Relaxed structures: Fm-3m SnTe(110) on I-42d AgAlTe2(101)

3 cells of SnTe(110) on 2 of AgAlTe2(101), with [001] along [010]; the film is strained by +1.1% and +0.0% in the plane and −0.8% along its normal. The learned potential PET-MAD placed the film on the substrate, for up to three pairs of terminations. DFT then relaxed up to 6 Å on each side of the interface, with the rest of the substrate held and the rest of the film rigid, and the same atoms of each slab alone.

The interface (16 Ag, 16 Al, 30 Sn and 62 Te atoms), relaxed in r2SCAN+rVV10:
124
Lattice="6.3378 0 0 0 13.5972 0 0 0 57.6" pbc="T T F"
Te 1.656 1.178 7.11
Te 4.825 7.977 7.11
Te 1.634 5.383 8.068
Te 4.803 12.182 8.068
Al 2.753 3.091 8.362
Al 5.922 9.889 8.362
Al 0.004 0.51 8.986
Al 3.173 7.308 8.986
Te 4.884 2.64 9.716
Te 1.715 9.439 9.716
Ag 0.147 4.862 10.364
Ag 3.316 11.66 10.364
Te 4.602 6.777 11.136
Te 1.433 13.576 11.136
Ag 3.149 2.061 11.815
Ag 6.318 8.859 11.815
Te 1.584 4.203 12.658
Te 4.753 11.002 12.658
Al 3.169 6.212 13.245
Al 0 13.011 13.245
Te 4.882 1.482 13.946
Te 1.713 8.281 13.946
Al 0 3.551 14.647
Al 3.169 10.35 14.647
Te 4.753 5.56 15.234
Te 1.584 12.359 15.234
Ag 3.169 0.89 16.049
Ag 0 7.689 16.049
Te 1.456 2.959 16.75
Te 4.625 9.758 16.75
Ag 3.169 5.028 17.45
Ag 0 11.827 17.45
Te 4.753 0.359 18.265
Te 1.584 7.157 18.265
Al 0 2.368 18.852
Al 3.169 9.166 18.852
Te 4.882 4.436 19.553
Te 1.713 11.235 19.553
Al 0 6.505 20.254
Al 3.169 13.304 20.254
Te 1.584 1.716 20.841
Te 4.753 8.514 20.841
Ag 3.169 3.845 21.656
Ag 0 10.643 21.656
Te 1.456 5.913 22.357
Te 4.625 12.712 22.357
Ag 0 1.184 23.058
Ag 3.169 7.982 23.058
Te 4.783 3.346 23.825
Te 1.613 10.128 23.865
Al 6.309 5.394 24.453
Al 3.203 12.108 24.491
Te 1.702 0.574 25.196
Te 4.851 7.443 25.187
Al 3.091 2.746 25.735
Al 0.12 9.428 25.895
Te 1.692 4.872 26.35
Te 4.83 11.462 26.486
Ag 5.929 0.379 26.964
Ag 3.676 6.855 27.649
Te 4.361 2.361 27.923
Te 1.229 8.377 28.015
Ag 6.063 4.533 28.203
Ag 3.558 9.771 28.23
Te 4.682 5.971 30.112
Sn 2.669 1.031 30.182
Sn 1.867 5.436 30.469
Sn 1.544 10.096 30.579
Te 4.944 10.18 30.643
Te 5.462 0.718 30.778
Te 2.166 3.128 32.389
Te 1.737 7.737 32.493
Sn 5.295 3.058 32.628
Sn 4.941 7.856 32.557
Sn 5.062 12.285 32.816
Te 1.971 12.388 32.793
Sn 1.982 0.932 34.926
Te 5.166 1.105 34.945
Sn 1.964 10.131 34.924
Te 5.144 5.511 34.962
Te 5.092 9.956 35.014
Sn 1.871 5.541 35.077
Te 1.95 3.253 37.154
Sn 5.118 3.253 37.154
Te 1.95 7.786 37.154
Sn 5.118 7.786 37.154
Te 1.95 12.318 37.154
Sn 5.118 12.318 37.154
Sn 1.95 0.987 39.377
Te 5.118 0.987 39.377
Sn 1.95 5.519 39.377
Te 5.118 5.519 39.377
Sn 1.95 10.052 39.377
Te 5.118 10.052 39.377
Te 1.95 3.253 41.601
Sn 5.118 3.253 41.601
Te 1.95 7.786 41.601
Sn 5.118 7.786 41.601
Te 1.95 12.318 41.601
Sn 5.118 12.318 41.601
Sn 1.95 0.987 43.825
Te 5.118 0.987 43.825
Sn 1.95 5.519 43.825
Te 5.118 5.519 43.825
Sn 1.95 10.052 43.825
Te 5.118 10.052 43.825
Te 1.95 3.253 46.049
Sn 5.118 3.253 46.049
Te 1.95 7.786 46.049
Sn 5.118 7.786 46.049
Te 1.95 12.318 46.049
Sn 5.118 12.318 46.049
Te 5.163 0.987 48.406
Te 5.163 5.519 48.406
Te 5.163 10.052 48.406
Sn 1.947 0.993 48.476
Sn 1.947 5.526 48.476
Sn 1.947 10.058 48.476
Sn 4.949 3.251 50.401
Sn 4.949 7.783 50.401
Sn 4.949 12.316 50.401
Te 2.03 3.255 50.492
Te 2.03 7.788 50.492
Te 2.03 12.32 50.492

The strained slab of Fm-3m SnTe(110) alone (30 Sn and 30 Te atoms), relaxed in r2SCAN+rVV10:
60
Lattice="6.3378 0 0 0 13.5972 0 0 0 33.6" pbc="T T F"
Te 5.178 0.995 6.8
Te 5.179 5.527 6.8
Te 5.179 10.06 6.8
Sn 1.746 0.995 6.943
Sn 1.746 5.527 6.943
Sn 1.746 10.06 6.943
Sn 5.089 3.262 8.814
Sn 5.09 7.794 8.814
Sn 5.089 12.327 8.814
Te 1.978 3.261 8.932
Te 1.978 7.793 8.932
Te 1.978 12.326 8.932
Sn 1.816 0.992 11.329
Te 5.167 0.993 11.254
Sn 1.816 5.524 11.329
Te 5.167 5.525 11.254
Sn 1.816 10.057 11.329
Te 5.167 10.057 11.254
Te 1.953 3.258 13.432
Sn 5.122 3.258 13.432
Te 1.953 7.791 13.432
Sn 5.122 7.791 13.432
Te 1.953 12.323 13.432
Sn 5.122 12.323 13.432
Sn 1.953 0.992 15.656
Te 5.122 0.992 15.656
Sn 1.953 5.524 15.656
Te 5.122 5.524 15.656
Sn 1.953 10.057 15.656
Te 5.122 10.057 15.656
Te 1.953 3.258 17.88
Sn 5.122 3.258 17.88
Te 1.953 7.791 17.88
Sn 5.122 7.791 17.88
Te 1.953 12.323 17.88
Sn 5.122 12.323 17.88
Sn 1.953 0.992 20.104
Te 5.122 0.992 20.104
Sn 1.953 5.524 20.104
Te 5.122 5.524 20.104
Sn 1.953 10.057 20.104
Te 5.122 10.057 20.104
Te 1.953 3.258 22.328
Sn 5.122 3.258 22.328
Te 1.953 7.791 22.328
Sn 5.122 7.791 22.328
Te 1.953 12.323 22.328
Sn 5.122 12.323 22.328
Te 5.167 0.992 24.684
Te 5.167 5.524 24.684
Te 5.167 10.057 24.684
Sn 1.95 0.999 24.755
Sn 1.95 5.531 24.755
Sn 1.95 10.063 24.755
Sn 4.952 3.256 26.68
Sn 4.952 7.788 26.68
Sn 4.952 12.321 26.68
Te 2.033 3.261 26.771
Te 2.033 7.793 26.771
Te 2.033 12.325 26.771

The interface (16 Ag, 16 Al, 30 Sn and 62 Te atoms), relaxed in r2SCAN+rVV10:
124
Lattice="6.3378 0 0 0 13.5972 0 0 0 57.6" pbc="T T F"
Te 4.115 3.923 7.063
Te 0.946 10.721 7.063
Ag 6.101 2.425 7.881
Ag 2.933 9.223 7.881
Ag 5.958 5.281 8.533
Ag 2.79 12.079 8.533
Te 1.749 1.103 8.993
Te 4.918 7.901 8.993
Al 3.259 3.264 9.41
Al 0.09 10.063 9.41
Te 1.759 5.293 10.233
Te 4.928 12.092 10.233
Al 0.016 0.611 10.912
Al 3.185 7.41 10.912
Te 4.763 2.606 11.483
Te 1.594 9.405 11.483
Ag 0 4.735 12.315
Ag 3.169 11.534 12.315
Te 1.456 0.005 13.015
Te 4.625 6.804 13.015
Ag 3.169 2.074 13.716
Ag 0 8.873 13.716
Te 1.584 4.203 14.531
Te 4.753 11.002 14.531
Al 3.169 6.212 15.118
Al 0 13.011 15.118
Te 4.882 1.482 15.819
Te 1.713 8.281 15.819
Al 0 3.551 16.52
Al 3.169 10.35 16.52
Te 4.753 5.56 17.107
Te 1.584 12.359 17.107
Ag 3.169 0.89 17.922
Ag 0 7.689 17.922
Te 1.456 2.959 18.623
Te 4.625 9.758 18.623
Ag 3.169 5.028 19.324
Ag 0 11.827 19.324
Te 4.753 0.359 20.138
Te 1.584 7.157 20.138
Al 0 2.368 20.725
Al 3.169 9.166 20.725
Te 4.882 4.436 21.426
Te 1.713 11.235 21.426
Al 0 6.505 22.127
Al 3.169 13.304 22.127
Te 1.584 1.716 22.714
Te 4.753 8.514 22.714
Ag 3.188 3.823 23.542
Ag 0.018 10.652 23.594
Te 1.455 5.9 24.18
Te 4.619 12.746 24.26
Ag 3.227 7.904 24.919
Ag 0.224 1.05 25.075
Te 4.79 3.173 25.705
Te 1.727 10.078 25.742
Al 6.198 5.316 26.168
Al 3.202 12.204 26.418
Te 4.736 7.223 27.128
Te 1.76 0.643 27.358
Al 6.232 9.308 27.423
Al 3.191 2.87 27.75
Te 1.655 5.026 28.02
Te 4.976 11.395 28.164
Te 4.125 3.328 30.197
Sn 0.634 8.629 30.323
Sn 0.684 3.808 30.549
Te 3.483 8.517 30.536
Sn 0.276 13.052 30.557
Te 3.285 12.956 30.761
Te 0.269 6.348 32.192
Sn 3.499 6.346 32.531
Te 0.209 10.639 32.488
Sn 3.42 10.69 32.62
Sn 3.482 1.488 32.728
Te 0.217 1.47 32.902
Te 3.44 8.237 34.921
Sn 0.358 3.753 35.039
Te 3.361 3.846 35.05
Sn 0.251 8.366 35.046
Sn 0.293 12.928 34.974
Te 3.377 12.879 35.04
Te 0.221 1.535 37.174
Sn 3.39 1.535 37.174
Te 0.221 6.067 37.174
Sn 3.39 6.067 37.174
Te 0.221 10.599 37.174
Sn 3.39 10.599 37.174
Sn 0.221 3.801 39.398
Te 3.39 3.801 39.398
Sn 0.221 8.333 39.398
Te 3.39 8.333 39.398
Sn 0.221 12.866 39.398
Te 3.39 12.866 39.398
Te 0.221 1.535 41.622
Sn 3.39 1.535 41.622
Te 0.221 6.067 41.622
Sn 3.39 6.067 41.622
Te 0.221 10.599 41.622
Sn 3.39 10.599 41.622
Sn 0.221 3.801 43.845
Te 3.39 3.801 43.845
Sn 0.221 8.333 43.845
Te 3.39 8.333 43.845
Sn 0.221 12.866 43.845
Te 3.39 12.866 43.845
Te 0.221 1.535 46.069
Sn 3.39 1.535 46.069
Te 0.221 6.067 46.069
Sn 3.39 6.067 46.069
Te 0.221 10.599 46.069
Sn 3.39 10.599 46.069
Te 3.435 3.801 48.426
Te 3.435 8.333 48.426
Te 3.435 12.866 48.426
Sn 0.219 3.807 48.496
Sn 0.219 8.34 48.496
Sn 0.219 12.872 48.496
Sn 3.22 1.532 50.421
Sn 3.22 6.065 50.421
Sn 3.22 10.597 50.421
Te 0.301 1.537 50.513
Te 0.301 6.069 50.513
Te 0.301 10.602 50.513
